Relaxed structures: bilayer Nb2AgTe4

The layers stand free in vacuum.

One layer alone (1 Ag, 2 Nb and 4 Te atoms), relaxed in r2SCAN+rVV10:
7
Lattice="3.7371 0 0 -1.8686 3.2364 0 0 0 43.2" pbc="T T F"
Te 0 0 23.275
Nb 1.869 1.079 25.063
Te 0 0 26.833
Ag 0 0 29.499
Te 1.869 1.079 31.398
Nb 0 0 33.183
Te 1.869 1.079 34.971
